Relaxed crystal structures

NpCl4 (I41/amd), relaxed in r2SCAN:
{"group": "I4_1/amd", "origin": 2, "cell": {"a": 8.317, "c": 7.615}, "sites": [["Np", "4a", 0, 0.75, 0.125], ["Cl", "16h", 0, 0.0621, 0.1931]]}

ZrF4 (I41/amd), no spin, relaxed in r2SCAN:
{"group": "I4_1/amd", "origin": 2, "cell": {"a": 6.532, "c": 5.678}, "sites": [["Zr", "4a", 0, 0.75, 0.125], ["F", "16h", 0, 0.0603, 0.192]]}

PuF4 (I41/amd), relaxed in r2SCAN:
{"group": "I4_1/amd", "origin": 2, "cell": {"a": 6.983, "c": 6.324}, "sites": [["Pu", "4a", 0, 0.75, 0.125], ["F", "16h", 0, 0.0622, 0.1794]]}

PbF4 (I4/mmm), no spin, relaxed in r2SCAN:
{"group": "I4/mmm", "cell": {"a": 4.294, "c": 7.964}, "sites": [["Pb", "2a", 0, 0, 0], ["F", "4c", 0, 0.5, 0], ["F", "4e", 0, 0, 0.2474]]}

CmF4 (Imma), relaxed in r2SCAN:
{"group": "Imma", "cell": {"a": 6.745, "b": 7.162, "c": 6.214}, "sites": [["Cm", "4e", 0, 0.25, 0.0924], ["F", "8h", 0, 0.0543, 0.8079], ["F", "8i", 0.1911, 0.25, 0.4355]]}

NpF4 (C2/m), relaxed in r2SCAN:
{"group": "C2/m", "cell": {"a": 9.266, "b": 7.074, "c": 6.134, "beta": 130.27}, "sites": [["Np", "4i", 0.2465, 0, 0.3733], ["F", "4i", 0.063, 0, 0.8754], ["F", "4i", 0.4421, 0, 0.257], ["F", "8j", 0.2341, 0.1905, 0.6704]]}
